Relaxed structures from a DFT study of the I2 stacking fault on (0001) in a random wurtzite Zn0.917Cd0.083O alloy

They can include metastable forms and reference structures, such as a clean host or a free molecule. Learned potentials proposed many of the starting structures, and made any amorphous part.

The alloy (Cd6O72Zn66), relaxed in r2SCAN:
144
Lattice="9.7978 -5.6568 0 0 11.3136 0 1.633 -0.9428 15.7826" pbc="T T T"
Zn 8.156 -4.7 0.326
Zn 6.567 -1.893 0.298
Zn 9.797 -1.888 0.315
Zn 8.193 0.92 0.287
Zn 1.603 1.002 0.333
Zn 4.9 0.969 0.27
Zn 3.275 3.767 0.285
Zn 6.537 3.801 0.297
Zn 9.757 3.792 0.292
Cd 3.28 -1.842 0.353
Zn 1.6 6.536 0.359
Zn 4.943 6.542 0.365
O 4.747 0.827 2.233
O 8.148 -4.67 2.303
O 6.499 -1.898 2.281
O 9.823 -1.903 2.299
O 8.338 0.84 2.252
O 1.597 0.945 2.312
O 3.301 3.743 2.27
O 9.784 3.808 2.284
O 6.537 3.94 2.259
O 1.648 6.566 2.342
O 4.89 6.609 2.343
O 3.221 9.414 2.522
Zn 9.779 -3.767 2.937
Zn 8.162 -1.01 2.899
Zn 3.23 1.873 2.927
Cd 6.54 1.866 2.904
Zn 9.849 1.929 2.904
Zn 1.67 4.672 2.905
Zn 8.179 4.771 2.947
Zn 4.891 -0.982 3.005
Zn 1.588 -0.915 2.996
Zn 4.878 4.73 2.954
Zn 3.255 7.511 2.986
Zn 6.514 7.546 2.958
O 9.763 -3.774 4.916
O 8.013 -1.047 4.869
O 3.292 1.872 4.917
O 9.819 2.077 4.881
O 1.795 4.612 4.88
O 4.922 4.683 4.941
O 8.146 4.746 4.936
O 6.491 7.511 4.944
O 1.621 -0.886 4.981
O 4.887 -0.948 4.986
O 3.256 7.553 4.974
O 6.571 1.857 5.081
Cd 9.799 0.001 5.53
Zn 1.627 2.761 5.53
Zn 9.772 -5.639 5.58
Zn 8.124 -2.882 5.576
Zn 3.27 0.015 5.584
Zn 6.51 -0.03 5.637
Zn 4.914 2.805 5.57
Zn 8.171 2.881 5.598
Zn 6.515 5.647 5.599
Zn 3.318 5.669 5.551
Zn 4.894 8.479 5.594
Zn 1.666 8.55 5.6
O 1.464 2.731 7.497
O 5.029 2.746 7.535
O 3.283 5.827 7.519
O 4.923 -2.809 7.582
O 8.132 -2.847 7.559
O 3.27 0.037 7.573
O 6.562 -0.023 7.616
O 8.189 2.813 7.579
O 6.513 5.647 7.595
O 9.763 5.653 7.558
O 1.634 8.528 7.607
O 9.788 -0.017 7.718
Zn 3.298 -1.85 8.167
Zn 6.546 -1.89 8.231
Zn 9.741 -1.92 8.24
Zn 1.599 0.899 8.207
Zn 4.929 0.912 8.224
Cd 3.236 3.765 8.199
Zn 6.569 3.756 8.209
Zn 9.776 3.792 8.194
Zn 1.623 6.631 8.196
Zn 4.919 6.643 8.244
Zn 8.153 6.596 8.197
Zn 8.158 0.956 8.257
O 3.412 -1.776 10.13
O 8.152 -4.69 10.172
O 6.581 -1.862 10.211
O 9.798 -1.929 10.221
O 1.625 0.933 10.191
O 4.934 0.963 10.205
O 8.18 0.956 10.238
O 6.507 3.761 10.188
O 9.641 3.867 10.156
O 1.632 6.432 10.154
O 4.894 6.611 10.252
O 3.269 3.712 10.372
Zn 9.769 -5.612 10.841
Zn 4.946 -2.783 10.815
Zn 8.169 -2.842 10.847
Zn 6.547 0.016 10.842
Zn 9.781 -0.049 10.843
Zn 3.289 0.062 10.823
Zn 6.56 5.638 10.788
Cd 1.636 8.496 10.823
Zn 1.609 2.794 10.887
Zn 4.928 2.813 10.891
Zn 8.125 2.833 10.858
Zn 3.264 5.614 10.852
O 9.829 -5.663 12.82
O 8.173 -2.85 12.824
O 4.898 -2.634 12.791
O 9.766 -0.018 12.84
O 3.26 0.058 12.803
O 6.545 0.061 12.824
O 8.195 2.811 12.838
O 3.106 5.57 12.81
O 6.705 5.563 12.751
O 1.6 2.798 12.86
O 4.911 2.838 12.872
O 1.631 8.478 13
Zn 6.588 -1.822 13.407
Cd 4.915 6.594 13.423
Zn 8.213 -4.722 13.475
Zn 9.79 -1.896 13.468
Zn 3.243 -1.801 13.468
Zn 1.63 0.934 13.489
Zn 4.898 0.947 13.465
Zn 8.176 0.951 13.492
Zn 3.237 3.722 13.47
Zn 6.565 3.741 13.469
Zn 9.782 3.793 13.49
Zn 1.581 6.575 13.514
O 9.821 -1.895 15.449
O 3.132 -1.773 15.427
O 6.692 -1.805 15.366
O 4.886 0.938 15.447
O 6.536 3.751 15.444
O 1.603 0.96 15.466
O 8.196 0.963 15.496
O 3.26 3.736 15.461
O 9.773 3.808 15.463
O 1.653 6.605 15.494
O 8.153 6.594 15.459
O 4.904 6.432 15.586

The alloy (Cd6O72Zn66), relaxed in r2SCAN:
144
Lattice="9.7978 -5.6568 0 0 11.3136 0 -1.633 -0.9428 15.7806" pbc="T T T"
Zn 8.163 -4.702 0.329
Cd 3.271 -1.857 0.323
Zn 6.58 -1.888 0.309
Zn 8.19 0.92 0.287
Zn 1.602 0.993 0.334
Zn 4.902 0.969 0.269
Zn 0.008 3.76 0.298
Zn 3.269 3.769 0.309
Zn 6.533 3.807 0.297
Zn 9.752 3.779 0.307
Zn 1.595 6.531 0.362
Zn 4.94 6.541 0.36
O 4.757 0.826 2.232
O 8.166 -4.668 2.308
O 6.534 -1.875 2.3
O 8.315 0.844 2.253
O 1.605 0.919 2.312
O 0.055 3.727 2.273
O 3.284 3.748 2.3
O 6.524 3.975 2.256
O 1.636 6.558 2.343
O 4.889 6.621 2.335
O -0.028 9.433 2.303
O 3.201 -1.929 2.489
Zn 6.521 -3.761 2.931
Zn 8.225 -1.009 2.897
Zn 0.004 1.88 2.948
Zn 3.232 1.861 2.92
Cd 6.531 1.901 2.899
Zn 1.649 4.678 2.945
Zn 0.036 7.555 2.935
Zn 4.868 -1.004 2.953
Zn 1.583 -0.941 2.994
Zn 4.863 4.748 2.966
Zn 8.18 4.773 2.95
Zn 3.245 7.493 2.995
O 6.501 -3.777 4.912
O 4.769 -1.039 4.919
O 8.339 -1.04 4.872
O 0.021 1.878 4.932
O 3.297 1.857 4.904
O 1.662 4.686 4.934
O 8.169 4.765 4.941
O -0.004 7.586 4.925
O 1.592 -0.937 4.98
O 4.87 4.731 4.951
O 3.227 7.494 4.985
O 6.554 2.066 5.07
Zn 8.156 -2.893 5.532
Zn 1.667 2.8 5.527
Zn 0.064 5.697 5.516
Zn 4.862 -2.889 5.586
Zn -0.008 0.026 5.6
Zn 3.231 -0.008 5.584
Cd 6.559 -0.035 5.604
Zn 4.851 2.864 5.608
Zn 8.222 2.911 5.632
Zn 3.247 5.636 5.627
Zn 6.512 5.66 5.553
Zn 1.637 8.494 5.588
O 7.999 -2.92 7.501
O 1.778 2.742 7.493
O 6.499 5.648 7.538
O 0.018 5.844 7.491
O 4.871 -2.848 7.571
O -0.002 0.045 7.582
O 3.293 -0.008 7.574
O 4.896 2.81 7.587
O 8.179 2.884 7.635
O 3.242 5.649 7.617
O 1.659 8.518 7.578
O 6.527 -0.022 7.781
Zn 8.121 -4.755 8.208
Zn 3.285 -1.872 8.216
Zn 1.666 0.918 8.213
Zn 8.165 0.982 8.207
Cd -0.012 3.774 8.164
Zn 3.29 3.759 8.223
Zn 6.496 3.786 8.181
Zn 4.892 6.592 8.196
Zn 1.649 6.657 8.243
Zn 0.044 9.476 8.183
Zn 6.479 -1.932 8.265
Zn 4.883 0.954 8.263
O 6.365 3.869 10.147
O 0.151 9.542 10.143
O 8.154 -4.724 10.191
O 3.315 -1.855 10.201
O 6.532 -1.932 10.241
O 8.169 0.782 10.163
O 1.669 0.966 10.193
O 4.906 0.957 10.244
O 3.234 3.763 10.197
O 4.887 6.625 10.172
O 0.004 3.713 10.343
O 1.627 6.616 10.251
Zn 4.896 -2.842 10.849
Zn 3.276 0.018 10.848
Zn 6.515 -0.044 10.839
Zn 0.025 0.069 10.821
Cd 8.162 2.85 10.816
Zn 0 5.61 10.847
Zn 3.294 5.642 10.787
Zn 6.501 5.701 10.842
Zn 1.685 8.535 10.819
Zn 8.149 -2.861 10.882
Zn 1.655 2.812 10.889
Zn 4.855 2.836 10.861
O 4.905 -2.852 12.827
O 6.498 -0.017 12.838
O -0.002 0.058 12.801
O 3.276 0.06 12.83
O 4.927 2.813 12.841
O -0.164 5.564 12.803
O 3.442 5.562 12.752
O 6.56 5.648 12.821
O 1.635 8.68 12.796
O 8.136 -2.861 12.855
O 1.643 2.835 12.867
O 8.16 2.82 12.994
Zn 3.325 -1.823 13.415
Cd 1.646 6.589 13.41
Zn 8.162 -4.725 13.481
Zn 6.527 -1.896 13.46
Zn 1.63 0.95 13.473
Zn 8.113 0.918 13.509
Zn 4.911 0.952 13.491
Zn -0.027 3.721 13.47
Zn 3.294 3.739 13.47
Zn 6.517 3.79 13.494
Zn 4.948 6.591 13.481
Zn -0.028 9.512 13.463
O 6.562 -1.894 15.442
O 3.43 -1.809 15.375
O 3.261 3.747 15.445
O -0.147 9.534 15.424
O 8.138 -4.706 15.455
O 1.618 0.94 15.456
O 8.183 0.944 15.49
O 4.929 0.968 15.496
O 0 3.734 15.455
O 6.509 3.804 15.468
O 4.891 6.597 15.467
O 1.633 6.417 15.571

The alloy (Cd6O72Zn66), relaxed in r2SCAN:
144
Lattice="9.7978 -5.6568 0 0 11.3136 0 0 1.8856 15.7803" pbc="T T T"
Zn 6.575 -1.885 0.31
Zn 8.194 0.921 0.283
Zn 1.6 1.003 0.339
Zn 4.889 0.966 0.268
Zn 0.002 3.77 0.32
Zn 3.269 3.766 0.308
Zn 6.54 3.799 0.294
Zn 9.76 3.779 0.304
Zn 1.614 6.532 0.334
Zn 8.164 6.626 0.315
Cd 3.283 -1.848 0.359
Zn 4.952 6.545 0.359
O 4.709 0.818 2.228
O 8.325 0.857 2.248
O 6.517 -1.87 2.298
O 1.583 0.941 2.316
O 3.284 3.745 2.299
O 0.024 3.759 2.302
O 9.785 3.77 2.304
O 6.549 3.938 2.257
O 1.685 6.551 2.307
O 4.917 6.61 2.336
O 8.162 6.675 2.289
O 3.22 9.396 2.53
Zn 8.183 -0.983 2.921
Cd 6.505 1.858 2.884
Zn 1.651 4.685 2.937
Zn 4.886 4.728 2.938
Zn 8.193 4.799 2.902
Zn 0.083 7.532 2.896
Zn 9.786 -3.753 2.966
Zn 4.884 -0.985 3.008
Zn 3.211 1.87 2.95
Zn 3.276 7.491 2.99
Zn 6.528 7.566 2.956
Zn 1.586 10.392 2.985
O 8.138 -0.95 4.903
O 3.232 1.878 4.94
O 1.654 4.695 4.924
O 4.922 4.677 4.918
O 8.18 4.905 4.878
O 0.172 7.463 4.876
O 6.51 7.57 4.943
O 9.792 -3.722 4.95
O 4.878 -0.975 4.987
O 3.295 7.503 4.981
O 1.608 10.417 4.968
O 6.381 1.783 5.054
Zn 9.794 -0.052 5.514
Zn 3.292 5.614 5.546
Zn 1.701 8.525 5.538
Zn 8.144 -2.818 5.564
Zn 6.514 -0.076 5.631
Zn 3.267 0.003 5.585
Zn 1.629 2.84 5.583
Zn 4.831 2.827 5.625
Cd 8.195 2.846 5.576
Zn 6.503 5.686 5.554
Zn 4.886 8.469 5.623
Zn 0.012 11.386 5.612
O 8.131 -2.84 7.545
O 9.632 -0.092 7.487
O 3.407 5.557 7.51
O 6.54 5.626 7.54
O 1.653 8.669 7.513
O 3.29 0.028 7.575
O 6.507 -0.033 7.609
O 4.907 2.819 7.607
O 1.626 2.86 7.567
O 9.79 5.701 7.611
O 4.881 8.47 7.617
O 8.16 2.816 7.759
Zn 6.525 -1.907 8.215
Zn 9.756 -1.926 8.2
Zn 4.915 0.949 8.224
Zn 1.661 0.975 8.166
Zn 3.278 3.738 8.233
Cd 1.619 6.597 8.169
Zn 4.934 6.573 8.205
Zn 8.12 6.611 8.179
Zn -0.001 9.464 8.213
Zn 3.29 9.48 8.246
Zn 8.118 0.907 8.254
Zn 6.513 3.779 8.255
O 1.775 1.052 10.128
O 7.996 6.693 10.143
O 6.521 -1.866 10.188
O 9.787 -1.897 10.185
O 8.167 0.901 10.233
O 4.946 0.971 10.208
O 3.293 3.791 10.208
O 6.539 3.786 10.237
O 4.872 6.584 10.183
O 0.002 9.269 10.168
O 1.638 6.542 10.347
O 3.262 9.442 10.255
Zn 8.138 -2.789 10.843
Zn 6.533 -0.012 10.843
Zn 3.312 0.051 10.814
Zn 4.909 2.846 10.845
Zn 8.145 2.784 10.84
Zn 1.651 2.887 10.824
Cd 9.793 5.679 10.825
Zn 1.633 8.438 10.848
Zn 4.925 8.461 10.787
Zn 9.78 -0.033 10.878
Zn 3.29 5.643 10.887
Zn 6.487 5.661 10.864
O 8.197 -2.838 12.822
O 6.539 -0.02 12.822
O 3.264 0.199 12.79
O 8.131 2.812 12.839
O 1.627 2.883 12.803
O 4.909 2.889 12.827
O 6.562 5.64 12.844
O 1.475 8.394 12.807
O 5.075 8.384 12.751
O 9.767 -0.03 12.851
O 3.279 5.665 12.866
O 9.796 5.651 13.001
Zn 4.956 1.005 13.411
Cd 3.285 9.425 13.406
Zn 6.58 -1.892 13.47
Zn 9.797 -1.891 13.483
Zn 8.159 0.931 13.462
Zn 1.609 1.027 13.476
Zn 9.747 3.745 13.506
Zn 3.261 3.778 13.466
Zn 6.541 3.777 13.493
Zn 1.605 6.547 13.468
Zn 4.928 6.566 13.476
Zn 8.151 6.62 13.498
O 8.193 0.936 15.444
O 5.06 1.02 15.37
O 1.499 1.051 15.438
O 3.247 3.771 15.448
O 6.525 -1.881 15.455
O 9.775 -1.863 15.457
O 6.557 3.788 15.497
O 1.63 6.557 15.454
O 4.899 6.574 15.453
O 8.147 6.637 15.474
O 0.024 9.429 15.488
O 3.284 9.261 15.568

The alloy (Cd6O72Zn66), relaxed in r2SCAN:
144
Lattice="9.7978 -5.6568 0 0 11.3136 0 -1.633 0.9428 15.7776" pbc="T T T"
Zn 8.162 -4.702 0.327
Zn 6.57 -1.891 0.304
Zn 8.194 0.918 0.319
Zn 1.606 0.998 0.33
Zn 4.889 0.967 0.264
Zn 0.012 3.761 0.307
Zn 3.268 3.771 0.313
Zn 6.535 3.813 0.291
Zn 9.757 3.788 0.298
Zn 1.611 6.53 0.347
Cd 3.285 -1.841 0.353
Zn 4.95 6.545 0.355
O 4.717 0.825 2.223
O 6.529 3.974 2.25
O 8.163 -4.682 2.304
O 6.514 -1.887 2.29
O 8.322 0.843 2.302
O 1.605 0.923 2.304
O 0.05 3.73 2.288
O 3.279 3.756 2.306
O 1.674 6.556 2.325
O 4.914 6.62 2.327
O -0.012 9.443 2.292
O 3.238 9.414 2.523
Zn 8.199 -1.037 2.895
Zn -0.001 1.868 2.935
Zn 3.215 1.874 2.942
Cd 6.495 1.897 2.856
Zn 0.085 7.564 2.903
Zn 6.536 -3.764 2.952
Zn 4.901 -0.971 3.008
Zn 1.645 4.688 2.956
Zn 4.869 4.75 2.958
Zn 8.184 4.759 2.95
Zn 3.277 7.509 2.967
Zn 1.595 10.381 2.991
O 8.178 -1.156 4.862
O 0.004 1.81 4.905
O 3.229 1.901 4.923
O 1.625 4.711 4.947
O 4.862 4.744 4.936
O 8.162 4.695 4.937
O 6.541 7.515 4.932
O 0.165 7.629 4.875
O 3.316 7.56 4.942
O 1.639 -0.931 4.969
O 4.923 -0.927 4.987
O 6.343 1.994 5.018
Cd 8.164 0.921 5.491
Zn 0.035 3.676 5.534
Zn 1.709 6.608 5.548
Zn 3.267 -1.882 5.566
Zn 6.522 -1.932 5.59
Zn 1.637 0.938 5.574
Zn 4.817 0.947 5.631
Zn 3.264 3.77 5.573
Zn 6.495 3.846 5.603
Zn 4.909 6.611 5.57
Zn 8.165 6.583 5.563
Zn 0.013 9.455 5.59
O 1.661 0.924 7.549
O 0.011 3.563 7.503
O 4.903 6.634 7.546
O 1.777 6.692 7.524
O 3.265 -1.862 7.569
O 6.536 -1.889 7.576
O 4.861 0.956 7.61
O 3.277 3.774 7.564
O 6.507 3.818 7.59
O 8.154 6.567 7.552
O -0.014 9.423 7.586
O 8.013 0.99 7.656
Zn 0.016 0.018 8.15
Zn 8.139 -2.876 8.201
Zn 4.885 -2.813 8.184
Zn 3.259 -0.004 8.228
Zn 1.682 2.784 8.205
Zn 4.908 2.837 8.22
Zn 8.123 2.858 8.197
Cd 0.027 5.612 8.219
Zn 3.316 5.655 8.191
Zn 6.503 5.695 8.191
Zn 1.642 8.529 8.226
Zn 6.457 -0.02 8.253
O 0.136 0.114 10.117
O 4.877 -2.799 10.167
O 8.155 -2.83 10.189
O 3.3 0.028 10.213
O 6.515 -0.036 10.238
O 8.143 2.678 10.163
O 4.919 2.838 10.211
O 1.674 2.851 10.19
O 3.243 5.646 10.176
O 6.37 5.761 10.156
O 1.617 8.497 10.245
O 0.006 5.597 10.396
Zn 6.497 -3.715 10.835
Zn 4.888 -0.954 10.85
Zn 1.666 -0.896 10.809
Zn 3.288 1.907 10.838
Zn 0.027 1.954 10.812
Zn 4.858 4.714 10.849
Cd 8.162 4.738 10.827
Zn -0.019 7.504 10.845
Zn 3.286 7.524 10.78
Zn 8.131 -0.969 10.885
Zn 6.508 1.84 10.864
Zn 1.671 4.697 10.892
O 3.438 7.447 12.745
O 6.561 -3.777 12.814
O 4.904 -0.963 12.827
O 1.629 -0.745 12.785
O -0.004 1.944 12.794
O 3.28 1.952 12.821
O 4.926 4.693 12.833
O -0.168 7.46 12.807
O 8.126 -0.971 12.861
O 6.494 1.87 12.854
O 1.647 4.722 12.868
O 8.16 4.706 13.003
Zn 3.318 0.065 13.402
Cd 1.647 8.48 13.408
Zn 4.946 -2.836 13.471
Zn 8.162 -2.837 13.478
Zn 6.521 -0.011 13.478
Zn -0.026 0.087 13.465
Zn 1.629 2.836 13.463
Zn 4.907 2.839 13.506
Zn 8.109 2.805 13.523
Zn -0.028 5.608 13.456
Zn 3.297 5.626 13.467
Zn 6.513 5.679 13.483
O -0.133 0.106 15.424
O 3.43 0.081 15.36
O 1.616 2.833 15.444
O 0 5.619 15.446
O 3.26 5.635 15.442
O 8.139 -2.817 15.455
O 6.561 -0.005 15.461
O 4.931 2.849 15.512
O 8.181 2.827 15.505
O 6.511 5.691 15.457
O 4.896 8.484 15.454
O 1.644 8.321 15.571

The alloy (Cd6O72Zn66), relaxed in r2SCAN:
144
Lattice="9.7978 -5.6568 0 0 11.3136 0 0 -1.8856 15.7798" pbc="T T T"
Zn 8.162 -4.702 0.327
Zn 6.57 -1.893 0.3
Zn 8.193 0.922 0.305
Zn 1.605 0.995 0.332
Zn 4.892 0.969 0.266
Zn 0.01 3.761 0.311
Zn 3.269 3.767 0.315
Zn 6.538 3.806 0.287
Zn 9.756 3.781 0.293
Zn 1.611 6.53 0.344
Cd 3.285 -1.85 0.355
Zn 4.95 6.547 0.352
O 4.723 0.832 2.227
O 6.536 3.96 2.247
O 8.163 -4.676 2.308
O 6.51 -1.892 2.282
O 1.602 0.925 2.308
O 8.321 0.851 2.28
O 0.044 3.732 2.291
O 3.282 3.752 2.308
O 9.782 3.776 2.286
O 1.673 6.555 2.322
O 4.914 6.626 2.324
O 3.242 -1.916 2.526
Zn 9.796 -3.783 2.947
Zn 8.187 -1.021 2.876
Zn 3.216 1.871 2.949
Cd 6.506 1.889 2.886
Zn 1.645 4.687 2.947
Zn 4.88 4.754 2.937
Zn 8.187 4.762 2.941
Zn 0.079 7.554 2.91
Zn 6.534 -3.763 2.962
Zn 4.902 -0.971 2.993
Zn 1.594 -0.942 2.965
Zn 3.274 7.493 2.989
O 8.138 -1.119 4.834
O 6.534 -3.792 4.946
O 1.635 -0.953 4.936
O 0.008 1.842 4.927
O 3.225 1.897 4.938
O 1.63 4.7 4.935
O 8.171 4.716 4.928
O 4.89 4.758 4.909
O 0.156 7.612 4.881
O 4.912 -0.924 4.97
O 3.295 7.522 4.971
O 6.365 1.983 5.052
Zn 3.267 -1.895 5.531
Zn 9.796 -1.929 5.504
Zn 3.293 3.788 5.537
Zn 8.169 -4.715 5.573
Zn 6.509 -1.919 5.588
Zn 1.627 0.906 5.555
Zn 4.818 0.94 5.633
Cd 8.178 0.917 5.586
Zn 6.508 3.856 5.588
Zn 1.68 6.576 5.583
Zn 4.912 6.604 5.604
Zn 0.008 9.45 5.572
O 3.286 -1.905 7.524
O 9.646 -1.821 7.464
O 1.628 0.752 7.522
O 3.414 3.875 7.513
O 8.174 -4.704 7.563
O 6.513 -1.856 7.573
O 4.881 0.943 7.616
O 9.775 3.736 7.56
O 6.533 3.83 7.565
O 1.633 6.585 7.581
O 4.912 6.636 7.59
O 8.142 0.971 7.77
Zn 1.647 8.498 8.135
Zn 9.763 -5.704 8.207
Zn 4.899 -2.803 8.206
Zn 8.121 -2.823 8.202
Zn 3.28 -0.058 8.22
Zn 9.792 -0.006 8.2
Cd 1.634 2.82 8.179
Zn 4.946 2.836 8.198
Zn 8.122 2.88 8.224
Zn 3.291 5.704 8.236
Zn 6.537 5.694 8.206
Zn 6.505 0.001 8.268
O 1.763 8.588 10.108
O 9.784 -5.66 10.194
O 8.165 -2.855 10.19
O 4.937 -2.793 10.195
O 3.291 0.012 10.203
O 4.875 2.821 10.184
O 8 2.939 10.191
O 0 5.464 10.158
O 6.519 5.697 10.183
O 6.537 0 10.253
O 3.262 5.669 10.25
O 1.64 2.766 10.357
Zn 6.533 -3.762 10.833
Zn 1.645 -0.89 10.819
Cd 9.79 1.88 10.805
Zn 4.932 4.697 10.788
Zn 3.305 7.594 10.8
Zn 9.769 -3.794 10.872
Zn 8.143 -0.991 10.861
Zn 4.901 -0.927 10.856
Zn 3.298 1.865 10.881
Zn 6.486 1.885 10.863
Zn 1.641 4.661 10.852
Zn 8.133 4.775 10.857
O 6.541 -3.784 12.814
O 9.762 -3.798 12.848
O 8.131 -0.962 12.85
O 1.626 -0.889 12.8
O 4.907 -0.881 12.835
O 6.558 1.865 12.846
O 1.473 4.624 12.809
O 5.074 4.618 12.751
O 8.196 4.712 12.831
O 3.264 7.742 12.777
O 3.278 1.893 12.862
O 9.795 1.873 12.988
Zn 4.952 -2.767 13.406
Cd 3.283 5.657 13.405
Zn 8.159 -2.84 13.476
Zn 0 -0.004 13.484
Zn 3.258 0.008 13.467
Zn 6.54 0.007 13.5
Zn 9.748 -0.026 13.514
Zn 1.606 2.775 13.463
Zn 4.926 2.797 13.472
Zn 8.151 2.849 13.482
Zn 6.58 5.656 13.469
Zn 1.606 8.566 13.464
O 5.061 -2.749 15.364
O 3.248 0.003 15.449
O 4.894 2.805 15.448
O 1.502 8.588 15.426
O 9.773 -5.645 15.459
O 8.195 -2.835 15.457
O 6.562 0.018 15.505
O 1.633 2.787 15.451
O 8.146 2.862 15.459
O 0.02 5.653 15.495
O 6.53 5.655 15.453
O 3.277 5.488 15.566

The alloy (Cd6O72Zn66), relaxed in r2SCAN:
144
Lattice="9.7978 -5.6568 0 0 11.3136 0 1.633 0.9428 15.7805" pbc="T T T"
Zn 6.576 -1.886 0.301
Zn 9.806 -1.895 0.306
Zn 8.191 0.917 0.305
Zn 1.602 0.996 0.326
Zn 4.897 0.968 0.26
Zn 3.271 3.77 0.313
Zn 6.535 3.809 0.292
Zn 9.757 3.789 0.293
Zn 1.611 6.531 0.35
Zn 8.167 6.614 0.328
Cd 3.284 -1.843 0.353
Zn 4.949 6.546 0.357
O 4.735 0.823 2.22
O 6.523 -1.878 2.286
O 9.839 -1.923 2.285
O 8.318 0.84 2.279
O 1.596 0.922 2.3
O 3.286 3.751 2.306
O 9.783 3.794 2.283
O 6.528 3.964 2.252
O 1.67 6.556 2.328
O 4.911 6.619 2.333
O 8.172 6.639 2.306
O 3.236 9.405 2.527
Zn 8.201 -1.023 2.916
Zn 3.218 1.859 2.918
Cd 6.51 1.891 2.885
Zn 9.865 1.909 2.878
Zn 1.644 4.68 2.939
Zn 8.181 4.765 2.941
Zn 6.539 7.559 2.933
Zn 9.801 -3.776 2.955
Zn 4.903 -0.977 2.998
Zn 4.875 4.749 2.964
Zn 3.273 7.502 2.983
Zn 1.594 10.381 2.989
O 9.927 1.996 4.839
O 9.814 -3.8 4.932
O 8.178 -1.122 4.885
O 3.236 1.853 4.894
O 1.639 4.692 4.925
O 4.869 4.743 4.949
O 8.15 4.725 4.928
O 6.545 7.541 4.907
O 4.915 -0.946 4.976
O 6.376 1.986 5.049
O 3.293 7.53 4.971
O 1.637 10.383 4.968
Zn 3.271 3.724 5.524
Zn 1.645 6.59 5.501
Zn 8.164 6.614 5.546
Zn 6.522 -1.921 5.597
Zn 9.836 -1.932 5.579
Zn 1.632 0.936 5.585
Zn 4.832 0.929 5.608
Cd 8.194 0.933 5.602
Zn 6.507 3.849 5.618
Zn 9.792 3.814 5.569
Zn 4.933 6.624 5.563
Zn 3.262 9.417 5.56
O 3.274 3.568 7.496
O 1.464 6.641 7.463
O 8.165 6.64 7.525
O 5.042 6.71 7.536
O 6.538 -1.853 7.585
O 9.813 -1.889 7.568
O 1.617 0.906 7.569
O 4.909 0.914 7.582
O 6.536 3.804 7.605
O 9.756 3.798 7.558
O 3.251 9.416 7.57
O 8.148 0.962 7.781
Zn 1.586 8.485 8.129
Zn 8.166 -2.81 8.182
Zn 3.267 -0.003 8.169
Zn 1.617 2.777 8.208
Zn 4.94 2.787 8.206
Cd 3.26 5.636 8.165
Zn 6.578 5.686 8.214
Zn 9.756 5.678 8.169
Zn 4.903 8.543 8.237
Zn 6.513 0.001 8.268
Zn 9.777 -0.027 8.262
Zn 8.159 2.867 8.268
O 3.387 0.094 10.136
O 9.633 5.752 10.139
O 1.608 8.298 10.099
O 8.151 -2.799 10.165
O 9.811 -0.045 10.242
O 1.629 2.816 10.193
O 4.937 2.846 10.195
O 6.507 5.661 10.193
O 6.56 0.022 10.252
O 8.183 2.854 10.253
O 3.272 5.594 10.347
O 4.88 8.5 10.252
Zn 9.768 -3.727 10.831
Zn 8.168 -0.952 10.846
Zn 4.924 -0.9 10.832
Zn 3.294 1.938 10.817
Zn 3.245 7.495 10.825
Zn 6.554 7.54 10.79
Cd 1.611 10.352 10.807
Zn 9.774 1.834 10.857
Zn 6.55 1.908 10.852
Zn 1.623 4.674 10.888
Zn 4.93 4.698 10.88
Zn 8.119 4.732 10.868
O 9.828 -3.778 12.812
O 8.177 -0.963 12.826
O 4.894 -0.751 12.805
O 3.264 1.942 12.798
O 9.765 1.87 12.847
O 6.545 1.951 12.834
O 8.192 4.701 12.846
O 3.093 7.455 12.788
O 6.706 7.453 12.753
O 1.605 4.684 12.86
O 4.911 4.725 12.861
O 1.626 10.358 12.986
Zn 6.588 0.062 13.405
Cd 4.904 8.472 13.412
Zn 8.216 -2.834 13.476
Zn 9.794 -0.011 13.469
Zn 3.234 0.083 13.462
Zn 1.631 2.817 13.477
Zn 4.895 2.84 13.467
Zn 8.176 2.841 13.499
Zn 3.241 5.61 13.463
Zn 6.559 5.63 13.471
Zn 9.785 5.681 13.487
Zn 1.581 8.46 13.521
O 9.83 -0.005 15.449
O 3.132 0.105 15.422
O 6.697 0.079 15.365
O 6.527 5.636 15.446
O 8.164 -2.83 15.461
O 1.607 2.842 15.452
O 4.883 2.833 15.45
O 8.199 2.852 15.504
O 3.267 5.62 15.451
O 9.776 5.693 15.46
O 1.652 8.484 15.501
O 4.909 8.319 15.575
